Relaxed point defects in CdMg2O3 (Immm)

Each is one defect in a periodic cell, named by the atoms that it adds and removes. Nearby atoms may have rearranged, and its site needn't be the most stable one. Unless it was free, the lattice is the bulk crystal's, which may come from another functional.

One Mg vacancy (Cd32Mg63O96, charge -2), relaxed in r2SCAN:
191
Lattice="-3.0825 0 -13.3222 9.2475 9.3796 4.4407 9.2475 -9.3796 4.4407" pbc="T T T"
Mg 1.537 -1.583 -11.101
O 0.025 -0.017 -11.09
O 4.418 -4.55 -8.882
Mg 3.064 -3.082 -8.879
O 1.536 -1.742 -8.879
O 4.626 -1.714 -8.882
Cd -0.009 0.003 -8.88
Cd 3.078 0.01 -8.884
O 1.546 1.749 -8.875
O 4.627 1.753 -8.883
Mg 3.081 3.114 -8.884
O 4.628 4.69 -8.88
Mg 7.678 -7.774 -6.744
Cd 4.69 -4.769 -6.729
Cd 7.639 -4.768 -6.728
Cd 10.76 -4.687 -6.668
O 6.167 -2.949 -6.673
Mg 1.538 -1.583 -6.652
Mg 4.62 -1.598 -6.673
Mg 7.71 -1.597 -6.673
O 0.01 -0.015 -6.657
O 3.093 0 -6.668
O 6.168 0.005 -6.658
O 9.244 0.005 -6.659
Mg 1.549 1.584 -6.663
Mg 4.625 1.584 -6.66
Mg 7.706 1.584 -6.661
Mg 10.793 1.582 -6.651
O 6.166 2.947 -6.665
O 9.247 2.947 -6.672
O 3.092 2.953 -6.674
Cd 4.624 4.694 -6.655
Cd 7.712 4.693 -6.661
O 6.164 6.434 -6.661
O 9.243 6.434 -6.669
Mg 7.702 7.807 -6.679
O 9.246 -6.447 -6.645
O 3.078 -2.941 -6.642
O 9.253 -2.939 -6.642
O 6.165 -6.479 -6.415
O 4.606 -4.68 -4.458
O 7.726 -4.678 -4.455
Mg 3.093 -3.115 -4.469
Mg 6.167 -3.124 -4.47
Mg 9.235 -3.119 -4.466
O 1.565 1.725 -4.518
O 7.726 -7.654 -4.363
Mg 6.163 -6.298 -4.407
Mg 9.238 -6.274 -4.449
O 10.801 -4.691 -4.442
Mg 12.331 -3.109 -4.44
O 10.78 -1.755 -4.434
O 1.542 -1.748 -4.439
O 4.633 -1.747 -4.447
O 7.702 -1.742 -4.441
O 13.876 -1.746 -4.439
Cd 0.003 0.015 -4.431
Cd 3.08 -0.001 -4.443
Cd 6.161 -0.001 -4.442
Cd 9.243 0.002 -4.44
Cd 12.296 -0.026 -4.439
O 13.757 1.645 -4.44
O 4.629 1.75 -4.448
O 7.703 1.751 -4.442
O 10.767 1.761 -4.441
Mg 3.072 3.104 -4.427
Mg 6.16 3.113 -4.435
Mg 9.246 3.12 -4.441
Mg 12.378 3.111 -4.441
O 4.627 4.687 -4.435
O 7.678 4.69 -4.442
O 10.697 4.698 -4.443
Mg 6.159 6.275 -4.441
Mg 9.238 6.27 -4.442
O 7.701 7.63 -4.439
Mg 13.9 1.607 -2.303
Mg 7.706 -7.8 -2.22
O 6.158 -6.421 -2.22
O 9.254 -6.421 -2.22
Cd 4.622 -4.685 -2.229
Cd 7.706 -4.685 -2.22
Cd 10.79 -4.685 -2.212
O 3.08 -2.946 -2.22
O 6.165 -2.946 -2.224
O 9.247 -2.946 -2.217
O 12.332 -2.947 -2.221
Mg 1.54 -1.574 -2.208
Mg 4.624 -1.588 -2.232
Mg 7.706 -1.589 -2.22
Mg 10.788 -1.588 -2.208
Mg 13.871 -1.574 -2.233
O 0 -0.016 -2.219
O 3.11 -0.018 -2.236
O 6.175 -0.001 -2.221
O 9.237 -0.001 -2.22
O 12.302 -0.018 -2.204
O 15.412 -0.017 -2.222
Mg 4.619 1.581 -2.21
Mg 7.706 1.586 -2.22
Mg 10.793 1.581 -2.23
O 3.082 2.932 -2.232
O 6.165 2.945 -2.228
O 9.247 2.945 -2.213
O 12.33 2.932 -2.209
Cd 4.598 4.692 -2.209
Cd 7.706 4.692 -2.22
Cd 10.813 4.692 -2.232
O 6.167 6.432 -2.222
O 9.245 6.432 -2.218
Mg 7.706 7.798 -2.22
Mg 1.512 1.607 -2.139
O 7.686 -7.654 -0.078
Mg 6.174 -6.274 0.008
Mg 9.249 -6.298 -0.034
O 4.611 -4.691 0.002
O 7.686 -4.678 0.014
O 10.806 -4.68 0.017
Mg 3.08 -3.109 0
Mg 6.177 -3.119 0.026
Mg 9.245 -3.124 0.03
Mg 12.319 -3.115 0.029
O 4.632 -1.755 -0.007
O 1.536 -1.746 -0.002
O 7.71 -1.742 0.001
O 10.779 -1.747 0.006
O 13.87 -1.748 -0.002
Cd 3.115 -0.026 -0.002
Cd 6.169 0.002 -0.001
Cd 9.251 -0.001 0.001
Cd 12.332 -0.001 0.002
Cd 15.409 0.016 -0.01
O 1.654 1.645 0
O 10.783 1.75 0.007
O 4.644 1.761 0.001
O 7.708 1.751 0.001
Mg 3.033 3.111 0
Mg 6.166 3.12 0.001
Mg 9.252 3.113 -0.006
Mg 12.34 3.104 -0.013
O 4.715 4.698 0.002
O 7.734 4.69 0.001
O 10.785 4.687 -0.006
Mg 6.174 6.27 0.002
Mg 9.253 6.275 0.001
O 7.711 7.63 -0.001
O 13.846 1.725 0.078
O 9.246 -6.479 1.974
O 6.166 -6.446 2.205
Cd 4.652 -4.687 2.228
O 6.159 -2.939 2.201
O 9.245 -2.949 2.233
O 12.334 -2.941 2.201
Mg 7.701 -1.597 2.232
Mg 10.792 -1.598 2.233
Mg 13.874 -1.583 2.212
O 6.168 0.005 2.218
O 9.244 0.005 2.217
O 12.319 0 2.228
O 15.402 -0.015 2.217
Mg 4.619 1.582 2.21
Mg 7.706 1.584 2.22
Mg 10.787 1.584 2.22
Mg 13.863 1.584 2.223
O 6.165 2.947 2.231
O 9.246 2.947 2.224
O 12.32 2.953 2.234
Cd 7.7 4.693 2.221
Cd 10.788 4.694 2.214
O 6.169 6.434 2.228
O 9.248 6.434 2.221
Mg 7.71 7.807 2.238
Mg 7.734 -7.773 2.302
Cd 7.773 -4.768 2.288
Cd 10.722 -4.768 2.289
Cd 9.247 -9.269 4.441
O 10.994 -4.55 4.442
Mg 9.247 -3.142 4.441
Mg 12.348 -3.082 4.439
O 10.786 -1.714 4.442
O 13.877 -1.742 4.439
Cd 9.247 0.005 4.441
Cd 12.334 0.01 4.443
Cd 15.421 0.003 4.439
O 13.866 1.749 4.435
O 10.785 1.753 4.442
Mg 9.247 3.116 4.441
Mg 12.331 3.114 4.443
O 10.784 4.69 4.439
Mg 9.247 6.293 4.441
O 15.388 -0.017 6.649
Mg 13.875 -1.583 6.661
